Relaxed point defects in NaNbTe2 (R3m)

Each is one defect in a periodic cell, named by the atoms that it adds and removes. Nearby atoms may have rearranged, and its site needn't be the most stable one. Unless it was free, the lattice is the bulk crystal's, which may come from another functional.

One Nb vacancy (Na12Nb11Te24, charge +1), relaxed in r2SCAN+rVV10:
47
Lattice="-7.5949 2.1925 -8.0302 -1.8987 -7.6737 -8.0302 -9.4937 1.0962 8.0302" pbc="T T T"
Na -9.509 -5.501 -12.189
Te -9.52 -3.361 -9.83
Te -13.235 -3.255 -9.821
Nb -11.41 -4.392 -8.027
Nb -7.616 -4.389 -8.036
Nb -3.871 -4.391 -8.043
Nb -15.086 -4.278 -8.005
Nb -9.483 -1.212 -8.046
Nb -5.742 -1.162 -8.046
Te -3.826 -6.578 -6.305
Te -5.716 -3.302 -6.268
Te -7.613 -0.058 -6.284
Te -11.353 0.026 -6.307
Te -7.642 -6.561 -6.245
Te -9.513 -3.341 -6.25
Te -17 -3.245 -6.246
Te -13.212 -3.248 -6.213
Na -3.776 -4.422 -4.078
Na -9.458 -1.118 -4.052
Na -5.702 -1.077 -4.077
Na -11.38 2.228 -4.055
Na -11.38 -4.458 -3.959
Na -15.188 -4.378 -4.043
Na -7.61 -4.392 -4.008
Na -17.078 -1.097 -4.033
Na -13.24 -1.078 -3.986
Te -13.371 -5.474 -1.81
Te -15.21 -2.208 -1.78
Te -7.53 -2.154 -1.798
Te -17.112 1.04 -1.789
Te -9.514 1.076 -1.772
Te -5.766 1.111 -1.803
Te -9.431 -5.433 -1.736
Te -11.356 -2.24 -1.732
Te -3.779 -2.185 -1.747
Te -13.301 1.13 -1.729
Nb -5.707 -3.278 0.012
Nb -9.341 -3.239 0.017
Nb -11.407 -0.017 0.005
Nb -7.605 -0.007 0.005
Nb -3.895 0.079 -0.021
Te -11.381 -2.237 1.73
Te -13.316 1.115 1.726
Te -7.524 -2.14 1.83
Te -9.509 1.081 1.77
Na -11.392 -0.013 4.009
Na -7.638 0.036 4.088

One Nb vacancy (Na12Nb11Te24, charge -3, atomic moments summing to 1.6 μB), relaxed in r2SCAN+rVV10:
47
Lattice="-7.5949 2.1925 -8.0302 -1.8987 -7.6737 -8.0302 -9.4937 1.0962 8.0302" pbc="T T T"
Na -9.491 -5.502 -12.215
Te -9.499 -3.366 -9.828
Te -13.226 -3.265 -9.825
Nb -11.4 -4.411 -8.028
Nb -7.568 -4.38 -8.04
Nb -15.072 -4.264 -8.004
Nb -3.918 -4.335 -8.038
Nb -5.755 -1.254 -8.041
Nb -9.492 -1.212 -8.048
Nb -13.286 -1.098 -8.02
Te -7.632 -6.561 -6.251
Te -3.791 -6.582 -6.313
Te -9.491 -3.348 -6.257
Te -11.357 0.028 -6.302
Te -7.597 -0.032 -6.297
Te -13.199 -3.255 -6.204
Te -5.718 -3.318 -6.188
Te -17.024 -3.238 -6.228
Na -15.164 -4.389 -4.059
Na -3.778 -4.441 -4.078
Na -17.066 -1.09 -4.06
Na -9.44 -1.13 -4.077
Na -5.73 -1.083 -4.071
Na -11.369 2.24 -4.083
Na -7.623 -4.405 -3.972
Na -13.242 -1.057 -4.006
Na -11.369 -4.456 -3.924
Te -15.199 -2.221 -1.857
Te -13.325 -5.481 -1.794
Te -7.556 -2.157 -1.775
Te -3.785 -2.182 -1.753
Te -17.103 1.03 -1.806
Te -9.523 1.074 -1.79
Te -5.753 1.107 -1.8
Te -9.447 -5.449 -1.74
Te -11.381 -2.217 -1.739
Te -13.324 1.132 -1.72
Nb -9.393 -3.202 0.032
Nb -11.406 0 0.01
Nb -7.624 0.016 0.005
Nb -3.874 0.073 -0.018
Te -13.346 1.111 1.722
Te -11.409 -2.215 1.75
Te -7.534 -2.133 1.809
Te -9.517 1.086 1.788
Na -11.403 0.001 4.025
Na -7.645 0.032 4.098

One Nb vacancy (Na12Nb11Te24, charge -5), relaxed in r2SCAN+rVV10:
47
Lattice="-7.5949 2.1925 -8.0302 -1.8987 -7.6737 -8.0302 -9.4937 1.0962 8.0302" pbc="T T T"
Na -9.478 -5.479 -12.219
Te -9.494 -3.358 -9.818
Te -13.224 -3.28 -9.821
Nb -11.399 -4.42 -8.024
Nb -15.049 -4.294 -7.999
Nb -7.523 -4.348 -8.04
Nb -3.981 -4.34 -8.037
Nb -5.742 -1.259 -8.038
Nb -9.51 -1.196 -8.046
Nb -13.307 -1.106 -8.014
Te -7.628 -6.553 -6.262
Te -3.8 -6.588 -6.307
Te -9.484 -3.339 -6.266
Te -17.016 -3.237 -6.251
Te -11.366 0.008 -6.297
Te -7.601 0.007 -6.312
Te -13.195 -3.269 -6.197
Te -5.719 -3.297 -6.152
Na -3.786 -4.459 -4.076
Na -15.165 -4.384 -4.071
Na -17.08 -1.083 -4.073
Na -9.431 -1.134 -4.095
Na -5.747 -1.057 -4.076
Na -11.385 2.253 -4.102
Na -7.621 -4.41 -3.967
Na -13.219 -1.073 -4.006
Na -11.362 -4.453 -3.908
Te -15.195 -2.194 -1.891
Te -13.335 -5.486 -1.806
Te -3.803 -2.21 -1.757
Te -7.553 -2.146 -1.791
Te -17.111 1.043 -1.811
Te -9.524 1.078 -1.812
Te -5.747 1.115 -1.795
Te -9.431 -5.451 -1.724
Te -11.383 -2.233 -1.714
Te -13.313 1.118 -1.724
Nb -9.352 -3.21 0.036
Nb -11.387 0.01 0.012
Nb -7.643 0.024 0.005
Nb -3.894 0.031 -0.019
Te -11.419 -2.231 1.731
Te -13.339 1.094 1.729
Te -7.532 -2.118 1.833
Te -9.517 1.087 1.812
Na -11.413 -0.017 4.032
Na -7.639 0.043 4.119

One Nb vacancy (Na12Nb11Te24, charge -2, atomic moments summing to 2.4 μB), relaxed in r2SCAN+rVV10:
47
Lattice="-7.5949 2.1925 -8.0302 -1.8987 -7.6737 -8.0302 -9.4937 1.0962 8.0302" pbc="T T T"
Na -9.492 -5.488 -12.205
Te -9.511 -3.355 -9.829
Te -13.233 -3.272 -9.814
Nb -11.394 -4.413 -8.026
Nb -7.599 -4.38 -8.04
Nb -3.907 -4.372 -8.042
Nb -15.085 -4.29 -8.005
Nb -9.485 -1.204 -8.047
Nb -5.743 -1.191 -8.039
Te -7.629 -6.558 -6.25
Te -3.803 -6.585 -6.303
Te -9.5 -3.338 -6.253
Te -11.36 0.017 -6.305
Te -7.606 -0.017 -6.291
Te -13.206 -3.258 -6.219
Te -5.721 -3.305 -6.228
Te -17.014 -3.243 -6.225
Na -15.166 -4.375 -4.052
Na -3.788 -4.441 -4.082
Na -9.445 -1.124 -4.075
Na -5.72 -1.077 -4.079
Na -11.37 2.235 -4.078
Na -7.622 -4.405 -3.978
Na -17.072 -1.091 -4.048
Na -13.237 -1.076 -4.002
Na -11.377 -4.453 -3.936
Te -13.34 -5.481 -1.812
Te -15.205 -2.203 -1.816
Te -3.787 -2.196 -1.754
Te -7.548 -2.148 -1.787
Te -17.11 1.048 -1.802
Te -9.518 1.073 -1.789
Te -5.752 1.111 -1.802
Te -9.449 -5.451 -1.737
Te -11.37 -2.23 -1.728
Te -13.308 1.12 -1.733
Nb -5.706 -3.281 0.009
Nb -9.357 -3.234 0.029
Nb -11.399 -0.001 0.009
Nb -7.62 0.021 0.005
Nb -3.884 0.062 -0.021
Te -11.4 -2.228 1.736
Te -13.325 1.105 1.733
Te -7.531 -2.127 1.821
Te -9.513 1.084 1.788
Na -11.397 -0.013 4.021
Na -7.643 0.039 4.1

One Nb vacancy (Na12Nb11Te24, charge -4, atomic moments summing to 0.8 μB), loosely relaxed in r2SCAN+rVV10:
47
Lattice="-7.5949 2.1925 -8.0302 -1.8987 -7.6737 -8.0302 -9.4937 1.0962 8.0302" pbc="T T T"
Na -9.486 -5.491 -12.222
Te -9.493 -3.373 -9.823
Te -13.222 -3.269 -9.811
Nb -11.39 -4.428 -8.025
Nb -7.537 -4.361 -8.039
Nb -15.064 -4.29 -7.999
Nb -3.967 -4.332 -8.04
Nb -5.752 -1.271 -8.04
Nb -9.514 -1.218 -8.047
Te -7.637 -6.557 -6.256
Te -3.792 -6.576 -6.307
Te -9.485 -3.35 -6.259
Te -11.355 0.024 -6.288
Te -7.6 -0.016 -6.319
Te -13.193 -3.258 -6.21
Te -5.721 -3.313 -6.161
Te -17.024 -3.22 -6.237
Na -3.777 -4.45 -4.074
Na -15.167 -4.387 -4.075
Na -17.08 -1.075 -4.065
Na -9.436 -1.136 -4.087
Na -5.742 -1.067 -4.074
Na -11.376 2.258 -4.093
Na -7.619 -4.41 -3.969
Na -13.219 -1.072 -4.003
Na -11.364 -4.451 -3.92
Te -15.202 -2.211 -1.885
Te -13.33 -5.469 -1.813
Te -7.544 -2.152 -1.787
Te -3.789 -2.192 -1.766
Te -17.105 1.041 -1.789
Te -9.523 1.073 -1.803
Te -5.757 1.113 -1.8
Te -9.441 -5.434 -1.734
Te -11.382 -2.235 -1.715
Te -13.326 1.117 -1.725
Nb -5.692 -3.275 0.014
Nb -9.352 -3.198 0.036
Nb -11.401 0.009 0.009
Nb -7.643 0.007 0.005
Nb -3.896 0.052 -0.02
Te -11.415 -2.229 1.729
Te -13.348 1.091 1.729
Te -7.523 -2.125 1.828
Te -9.518 1.081 1.801
Na -11.403 -0.014 4.029
Na -7.646 0.042 4.117

One Te vacancy (Na12Nb12Te23, charge -2), loosely relaxed in r2SCAN+rVV10:
47
Lattice="-7.5949 2.1925 -8.0302 -1.8987 -7.6737 -8.0302 -9.4937 1.0962 8.0302" pbc="T T T"
Na -9.452 -5.486 -12.066
Te -13.419 -3.298 -9.794
Te -9.5 -3.281 -9.815
Nb -15.431 -4.43 -8.065
Nb -18.765 -4.418 -8.05
Nb -11.416 -4.372 -8.047
Nb -7.616 -4.387 -8.036
Nb -9.479 -1.099 -8.031
Nb -5.7 -1.105 -8.038
Te -7.587 -6.563 -6.26
Te -3.704 -6.612 -6.302
Te -13.382 -3.318 -6.313
Te -9.51 -3.292 -6.263
Te -5.695 -3.309 -6.266
Te -11.401 -0.012 -6.279
Te -7.579 0.018 -6.274
Te -17.074 -3.219 -6.233
Na -13.289 -1.127 -4.051
Na -9.489 -1.076 -4.057
Na -11.36 2.193 -4.066
Na -15.157 -4.418 -4.013
Na -11.401 -4.363 -4.001
Na -7.66 -4.4 -3.953
Na -3.834 -4.43 -4.033
Na -17.067 -1.073 -4.024
Na -5.7 -1.119 -4.037
Te -13.162 -5.507 -1.757
Te -15.175 -2.221 -1.767
Te -11.34 -2.227 -1.775
Te -7.64 -2.208 -1.79
Te -3.807 -2.206 -1.763
Te -17.039 1.107 -1.809
Te -13.324 1.085 -1.821
Te -9.489 1.109 -1.788
Te -5.669 1.087 -1.777
Nb -13.26 -3.28 0
Nb -5.766 -3.25 0.004
Nb -11.398 0.012 -0.013
Nb -7.593 0.016 -0.005
Nb -3.783 -0.004 0.003
Nb -9.465 -3.247 0.076
Te -11.389 -2.162 1.792
Te -7.598 -2.121 1.813
Te -13.298 1.114 1.751
Te -9.489 1.122 1.758
Na -11.405 0.007 4
Na -7.587 0.135 4.12

One Te vacancy (Na12Nb12Te23, charge -1, atomic moments summing to 0.8 μB), relaxed in r2SCAN+rVV10:
47
Lattice="-7.5949 2.1925 -8.0302 -1.8987 -7.6737 -8.0302 -9.4937 1.0962 8.0302" pbc="T T T"
Na -9.455 -5.474 -12.059
Te -13.386 -3.305 -9.802
Te -9.495 -3.277 -9.809
Nb -18.842 -4.386 -8.031
Nb -15.335 -4.396 -8.031
Nb -11.414 -4.378 -8.046
Nb -7.612 -4.385 -8.033
Nb -9.485 -1.086 -8.032
Te -7.591 -6.571 -6.265
Te -3.732 -6.603 -6.289
Te -13.34 -3.314 -6.287
Te -9.507 -3.287 -6.269
Te -5.696 -3.297 -6.267
Te -11.403 -0.009 -6.277
Te -7.588 0.026 -6.266
Te -17.076 -3.245 -6.247
Na -11.372 2.189 -4.061
Na -15.168 -4.401 -4.014
Na -11.376 -4.382 -3.992
Na -7.653 -4.407 -3.964
Na -3.82 -4.42 -4.035
Na -17.075 -1.071 -4.027
Na -13.292 -1.104 -4.039
Na -9.498 -1.082 -4.05
Na -5.699 -1.115 -4.037
Te -13.191 -5.504 -1.769
Te -15.187 -2.202 -1.766
Te -11.363 -2.228 -1.781
Te -7.626 -2.222 -1.787
Te -3.801 -2.201 -1.768
Te -17.049 1.128 -1.796
Te -13.32 1.11 -1.8
Te -9.49 1.104 -1.788
Te -5.672 1.089 -1.776
Nb -13.283 -3.295 -0.008
Nb -9.486 -3.278 0.049
Nb -5.735 -3.288 -0.007
Nb -15.199 0.011 -0.006
Nb -11.396 0.01 -0.014
Nb -7.595 0.008 -0.009
Nb -3.784 -0.003 0
Te -11.4 -2.175 1.775
Te -7.59 -2.154 1.789
Te -13.289 1.11 1.757
Te -9.485 1.111 1.752
Na -11.396 -0.004 3.991
Na -7.588 0.113 4.104

One interstitial Nb atom (Na12Nb13Te24, charge +1), relaxed in r2SCAN+rVV10:
49
Lattice="-7.5949 2.1925 -8.0302 -1.8987 -7.6737 -8.0302 -9.4937 1.0962 8.0302" pbc="T T T"
Na -9.475 -5.441 -12.06
Te -13.352 -3.291 -9.824
Te -9.645 -3.226 -9.846
Nb -4.948 -4.68 -8.008
Nb -15.219 -4.408 -8.033
Nb -11.475 -4.339 -8.036
Nb -7.826 -4.271 -8.027
Nb -13.306 -1.106 -8.024
Nb -9.557 -1.076 -8.023
Nb -5.833 -1.145 -8.038
Nb -7.598 2.153 -8.031
Te -7.685 -6.529 -6.277
Te -17.077 -3.271 -6.283
Te -13.355 -3.303 -6.25
Te -7.629 0.028 -6.262
Te -3.853 -6.707 -6.234
Te -9.652 -3.239 -6.227
Te -11.435 -0.016 -6.238
Te -5.988 -3.125 -6.051
Na -3.874 -4.345 -4.197
Na -17.143 -1.082 -4.075
Na -9.394 -1.008 -4.09
Na -15.234 -4.417 -4.038
Na -11.465 -4.388 -3.982
Na -7.749 -4.403 -3.989
Na -13.272 -1.131 -4.003
Na -5.669 -0.967 -3.981
Na -11.499 2.167 -4.005
Te -15.427 -2.064 -1.969
Te -11.158 -2.057 -1.951
Te -13.356 -5.594 -1.78
Te -7.5 -2.156 -1.812
Te -3.836 -2.222 -1.786
Te -17.15 1.102 -1.783
Te -9.492 1.152 -1.775
Te -9.489 -5.468 -1.75
Te -13.329 1.032 -1.726
Te -5.781 1.148 -1.731
Nb -12.231 -3.614 0.003
Nb -9.304 -3.197 0.005
Nb -3.898 -0.065 0.009
Nb -11.344 -0.005 -0.009
Nb -7.648 -0.013 0.008
Te -13.328 1.036 1.712
Te -7.499 -2.152 1.825
Te -9.504 1.157 1.762
Te -11.178 -2.032 1.924
Na -11.438 0.04 4.014
Na -7.643 0.005 4.026

One interstitial Nb atom (Na12Nb13Te24, charge +3), loosely relaxed in r2SCAN+rVV10:
49
Lattice="-7.5949 2.1925 -8.0302 -1.8987 -7.6737 -8.0302 -9.4937 1.0962 8.0302" pbc="T T T"
Na -9.506 -5.509 -12.098
Te -13.368 -3.357 -9.819
Te -9.61 -3.264 -9.821
Nb -4.633 -4.679 -8.498
Nb -11.444 -4.365 -8.07
Nb -7.682 -4.358 -8.107
Nb -15.156 -4.495 -7.986
Nb -13.219 -1.174 -8.047
Nb -5.798 -1.189 -8.024
Nb -9.491 -1.083 -8.023
Nb -7.614 2.171 -7.961
Te -7.628 -6.579 -6.311
Te -3.715 -6.28 -6.285
Te -9.547 -3.272 -6.284
Te -11.341 0.019 -6.254
Te -17.031 -3.406 -6.222
Te -13.27 -3.331 -6.235
Te -5.954 -3.303 -6.207
Te -7.627 -0.026 -6.219
Na -11.382 2.214 -4.097
Na -15.146 -4.479 -4.021
Na -7.75 -4.493 -3.982
Na -17.374 -1.463 -4.041
Na -13.142 -1.16 -3.961
Na -9.501 -1.139 -3.958
Na -5.752 -1.09 -3.972
Na -11.342 -4.322 -3.923
Na -3.918 -4.33 -3.877
Te -15.477 -1.993 -2.086
Te -13.205 -5.68 -1.912
Te -9.417 1.118 -1.864
Te -13.265 1.034 -1.75
Te -5.704 1.061 -1.75
Te -9.49 -5.539 -1.654
Te -7.576 -2.262 -1.736
Te -3.804 -2.174 -1.734
Te -17.094 1.113 -1.735
Te -11.495 -2.256 -1.392
Nb -7.627 -0.03 0
Nb -3.735 0.053 0.017
Nb -11.204 0.17 0.005
Nb -9.352 -3.336 0.142
Nb -12.806 -2.048 1.102
Te -7.324 -2.251 1.773
Te -13.279 0.868 1.799
Te -9.373 1.281 1.805
Te -10.458 -1.755 2.165
Na -7.641 -0.137 4.01
Na -11.512 -0.031 4.115

One interstitial Nb atom (Na12Nb13Te24, charge -1), relaxed in r2SCAN+rVV10:
49
Lattice="-7.5949 2.1925 -8.0302 -1.8987 -7.6737 -8.0302 -9.4937 1.0962 8.0302" pbc="T T T"
Na -9.318 -5.396 -11.987
Te -13.279 -3.285 -9.817
Te -9.482 -3.225 -9.761
Nb -3.821 -4.867 -8.008
Nb -11.392 -4.404 -8.013
Nb -7.619 -4.391 -8.002
Nb -15.156 -4.32 -8.019
Nb -13.362 -1.128 -8.012
Nb -9.44 -0.997 -8.002
Nb -6.127 -0.886 -8.031
Nb -7.752 2.085 -8.022
Te -7.553 -6.596 -6.252
Te -17.127 -3.307 -6.297
Te -5.706 -3.315 -6.271
Te -9.494 -3.235 -6.256
Te -11.445 -0.032 -6.26
Te -13.282 -3.287 -6.216
Te -3.796 -6.746 -6.07
Te -7.709 0.059 -6.057
Na -17.067 -1.141 -4.054
Na -15.214 -4.372 -4.05
Na -7.632 -4.399 -4.023
Na -3.783 -4.405 -4.027
Na -11.346 -4.32 -3.974
Na -13.312 -1.106 -3.973
Na -9.567 -1.112 -3.97
Na -5.687 -1.113 -4.019
Na -11.441 2.124 -3.976
Te -17.232 1.153 -1.957
Te -13.308 -5.649 -1.931
Te -9.319 1.209 -1.89
Te -7.589 -2.177 -1.789
Te -9.529 -5.497 -1.729
Te -15.21 -2.231 -1.728
Te -11.368 -2.197 -1.718
Te -3.839 -2.225 -1.729
Te -13.283 1.122 -1.722
Te -5.641 1.07 -1.725
Nb -9.421 -3.28 0.013
Nb -13.306 -1.112 0.001
Nb -7.629 0.036 0.022
Nb -3.701 -0.015 0.027
Nb -10.996 0.244 0.014
Te -11.374 -2.226 1.731
Te -13.313 1.131 1.726
Te -7.591 -2.178 1.819
Te -9.325 1.208 1.922
Na -11.454 -0.039 3.844
Na -7.515 0.002 4.05

One interstitial Nb atom (Na12Nb13Te24, charge -3), loosely relaxed in r2SCAN+rVV10:
49
Lattice="-7.5949 2.1925 -8.0302 -1.8987 -7.6737 -8.0302 -9.4937 1.0962 8.0302" pbc="T T T"
Na -9.407 -5.401 -11.98
Te -13.283 -3.338 -9.795
Te -5.689 -3.421 -9.665
Te -9.527 -3.257 -9.741
Nb -7.757 2.053 -8.077
Nb -15.117 -4.375 -7.97
Nb -11.428 -4.438 -7.97
Nb -7.665 -4.378 -7.952
Nb -13.355 -1.207 -7.967
Nb -9.441 -1.005 -8.002
Nb -6.139 -0.993 -8
Te -17.135 -3.37 -6.301
Te -11.435 -0.024 -6.251
Te -7.528 -6.606 -6.249
Te -9.541 -3.233 -6.224
Te -3.803 -6.66 -6.126
Te -13.278 -3.328 -6.134
Te -5.876 -3.175 -6.077
Te -7.72 0.096 -6.089
Na -3.84 -4.372 -4.06
Na -15.254 -4.403 -4.045
Na -7.665 -4.435 -3.991
Na -17.043 -1.226 -3.992
Na -9.496 -1.125 -3.983
Na -11.422 2.109 -3.967
Na -11.349 -4.347 -3.872
Na -13.287 -1.162 -3.916
Na -5.733 -1.045 -3.942
Te -13.365 -5.769 -2.08
Te -17.203 1.082 -1.964
Te -9.361 1.157 -1.839
Te -9.481 -5.566 -1.728
Te -3.869 -2.267 -1.712
Te -11.263 -2.151 -1.707
Te -7.563 -2.218 -1.746
Te -5.681 1.082 -1.688
Te -13.304 1.005 -1.635
Nb -12.946 -3.865 -0.198
Nb -9.403 -3.32 0.036
Nb -3.676 -0.017 -0.007
Nb -7.64 -0.012 0.064
Nb -11.034 0.193 0.091
Nb -13.308 -1.299 0.174
Te -11.325 -2.313 1.793
Te -13.352 1.075 1.779
Te -7.574 -2.237 1.862
Te -9.32 1.169 1.979
Na -11.44 -0.142 3.81
Na -7.46 -0.054 4.068

One interstitial Te atom (Na12Nb12Te25, charge +2), loosely relaxed in r2SCAN+rVV10:
49
Lattice="-7.5949 2.1925 -8.0302 -1.8987 -7.6737 -8.0302 -9.4937 1.0962 8.0302" pbc="T T T"
Na -9.211 -5.641 -12.124
Na -11.414 -3.84 -11.594
Te -13.422 -3.253 -9.787
Te -9.386 -3.245 -9.783
Nb -15.269 -4.392 -8.073
Nb -11.402 -4.325 -8.107
Nb -7.667 -4.462 -8.04
Nb -9.496 -1.067 -8.026
Nb -3.78 -4.229 -7.849
Te -6.008 -3.114 -6.379
Te -3.784 -6.65 -6.34
Te -13.319 -3.287 -6.33
Te -9.545 -3.285 -6.285
Te -17.086 -3.25 -6.306
Te -11.403 -0.052 -6.251
Te -7.582 0.049 -6.303
Te -7.637 -6.592 -6.241
Te -3.643 -3.471 -4.727
Na -7.585 -4.38 -4.053
Na -13.328 -1.173 -4.052
Na -17.123 -1.068 -4.053
Na -9.466 -1.11 -4.056
Na -5.614 -1.088 -4.062
Na -11.62 1.984 -4.124
Na -15.146 -4.331 -4.047
Na -11.437 -4.349 -4.047
Te -9.521 -5.517 -1.882
Te -13.346 1.131 -1.883
Te -9.464 1.158 -1.88
Te -11.407 -2.175 -1.778
Te -7.526 -2.141 -1.848
Te -17.118 1.113 -1.812
Te -5.635 1.063 -1.8
Te -13.325 -5.386 -1.666
Te -15.179 -2.19 -1.701
Te -3.787 -2.172 -1.717
Nb -11.369 -6.57 -0.051
Nb -9.366 -3.341 -0.138
Nb -15.163 0.112 -0.05
Nb -11.431 0.157 -0.119
Nb -5.701 -3.257 -0.023
Nb -7.59 0.037 -0.047
Nb -3.851 -0.03 0.04
Te -10.998 -1.983 1.493
Te -7.557 -2.176 1.711
Te -13.28 1.153 1.741
Te -9.506 1.191 1.671
Na -7.703 -0.005 3.909
Na -11.397 0.13 4.015

One interstitial Te atom (Na12Nb12Te25, charge +4), relaxed in r2SCAN+rVV10:
49
Lattice="-7.5949 2.1925 -8.0302 -1.8987 -7.6737 -8.0302 -9.4937 1.0962 8.0302" pbc="T T T"
Nb -9.417 -5.451 -15.87
Na -9.557 -5.457 -12.059
Te -9.43 -3.371 -9.877
Te -13.328 -3.338 -9.77
Nb -11.371 -4.4 -8.098
Nb -9.737 -1.253 -8.134
Nb -7.588 -4.411 -8.006
Nb -3.796 -4.412 -7.99
Nb -15.226 -4.419 -7.876
Nb -5.602 -1.045 -7.828
Te -7.588 -6.6 -6.277
Te -9.539 -3.382 -6.276
Te -13.241 -3.275 -6.272
Te -17.011 -2.674 -6.306
Te -8.094 -0.316 -6.303
Te -11.477 -0.028 -6.282
Te -3.803 -6.582 -6.181
Te -5.673 -3.321 -6.189
Te -5.672 1.111 -5.982
Na -11.38 -4.526 -4.061
Na -13.396 -1.063 -4.069
Na -7.603 -4.436 -4.027
Na -3.759 -4.393 -4.002
Na -5.644 -1.197 -4.044
Na -11.428 2.16 -4.027
Na -14.986 -4.305 -3.935
Na -9.66 -1.221 -3.922
Na -17.009 -0.92 -3.868
Te -11.532 -2.291 -1.904
Te -7.507 -2.151 -1.916
Te -3.813 -2.137 -1.856
Te -9.407 1.114 -1.904
Te -5.575 1.139 -1.815
Te -13.231 -5.538 -1.658
Te -9.478 -5.52 -1.718
Te -13.298 1.098 -1.717
Te -15.178 -2.149 -1.641
Te -17.031 1.101 -1.61
Nb -9.483 -3.069 -0.206
Nb -11.197 -0.118 -0.193
Nb -5.682 -3.287 -0.076
Nb -7.501 0.035 -0.125
Nb -3.792 -0.005 0.018
Te -7.544 -2.095 1.638
Te -9.365 1.055 1.645
Te -11.333 -2.177 1.696
Te -12.693 0.861 1.747
Na -7.552 0 4.017
Na -11.16 -0.081 4.149

One interstitial Te atom (Na12Nb12Te25, charge -2, atomic moments summing to 1.4 μB), loosely relaxed in r2SCAN+rVV10:
49
Lattice="-7.5949 2.1925 -8.0302 -1.8987 -7.6737 -8.0302 -9.4937 1.0962 8.0302" pbc="T T T"
Na -9.432 -5.432 -12.05
Te -3.914 -6.794 -9.855
Te -13.381 -3.276 -9.849
Te -9.608 -3.296 -9.736
Nb -11.583 -4.418 -8.025
Nb -15.257 -4.299 -8.035
Nb -7.496 -4.081 -8.007
Te -4.722 -3.852 -8.015
Nb -5.99 -1.317 -8.039
Nb -13.304 -1.122 -8.012
Nb -9.441 -1.07 -8.004
Nb -7.746 1.872 -8.044
Te -17.269 -3.22 -6.375
Te -7.603 -6.467 -6.311
Te -9.621 -3.315 -6.298
Te -3.861 -6.79 -6.231
Te -13.393 -3.286 -6.214
Te -11.39 -0.103 -6.201
Te -7.582 -0.06 -6.136
Te -6.116 -3.114 -5.582
Na -17.352 -0.978 -4.284
Na -15.272 -4.507 -4.158
Na -3.815 -4.451 -4.202
Na -9.378 -1.174 -4.054
Na -13.225 -1.091 -3.951
Na -11.499 2.14 -4.015
Na -11.557 -4.312 -3.927
Na -7.922 -4.531 -3.85
Na -5.54 -0.833 -3.834
Te -15.582 -2.118 -2.432
Te -17.126 0.991 -1.909
Te -9.424 1.174 -1.859
Te -3.785 -2.325 -1.789
Te -7.445 -2.112 -1.834
Te -11.2 -2.02 -1.834
Te -9.697 -5.417 -1.672
Te -13.405 1.071 -1.702
Te -5.707 1.226 -1.641
Nb -11.871 -4.123 -0.05
Nb -9.252 -3.045 0.003
Nb -3.884 -0.207 0.018
Nb -7.67 -0.005 0.028
Nb -11.232 0.209 -0.03
Te -13.416 1.054 1.646
Te -11.293 -1.993 1.704
Te -7.467 -2.12 1.88
Te -9.465 1.174 1.861
Na -11.476 0.014 3.913
Na -7.577 0.031 4.044

One interstitial Te atom (Na12Nb12Te25, charge -1, atomic moments summing to 0.7 μB), loosely relaxed in r2SCAN+rVV10:
49
Lattice="-7.5949 2.1925 -8.0302 -1.8987 -7.6737 -8.0302 -9.4937 1.0962 8.0302" pbc="T T T"
Na -9.448 -5.448 -12.054
Te -3.904 -6.806 -9.853
Te -13.376 -3.266 -9.828
Te -9.599 -3.303 -9.739
Nb -11.55 -4.422 -8.026
Nb -15.274 -4.307 -8.035
Nb -7.503 -4.135 -8.012
Te -4.714 -3.889 -8.026
Nb -5.931 -1.348 -8.04
Nb -9.502 -1.085 -8.002
Nb -7.726 1.886 -8.038
Te -17.255 -3.217 -6.361
Te -7.618 -6.486 -6.303
Te -9.606 -3.326 -6.295
Te -3.855 -6.802 -6.234
Te -13.385 -3.276 -6.239
Te -11.392 -0.071 -6.188
Te -7.595 -0.084 -6.17
Te -6.115 -3.087 -5.635
Na -17.357 -0.97 -4.276
Na -3.826 -4.451 -4.205
Na -15.251 -4.473 -4.141
Na -9.385 -1.175 -4.055
Na -13.227 -1.094 -3.956
Na -11.499 2.156 -4.005
Na -7.897 -4.516 -3.855
Na -11.556 -4.31 -3.936
Na -5.542 -0.832 -3.854
Te -15.594 -2.07 -2.391
Te -17.137 0.977 -1.868
Te -9.45 1.168 -1.853
Te -3.79 -2.302 -1.799
Te -7.444 -2.1 -1.833
Te -11.205 -2.026 -1.833
Te -9.683 -5.409 -1.678
Te -13.39 1.073 -1.706
Te -5.723 1.209 -1.661
Nb -11.855 -4.131 -0.046
Nb -5.687 -3.266 0.023
Nb -9.247 -3.044 0.004
Nb -3.887 -0.19 0.013
Nb -7.69 0.005 0.023
Nb -11.257 0.18 -0.026
Te -11.298 -2.002 1.712
Te -13.398 1.065 1.657
Te -7.473 -2.106 1.88
Te -9.483 1.168 1.854
Na -11.47 0.004 3.918
Na -7.593 0.03 4.056
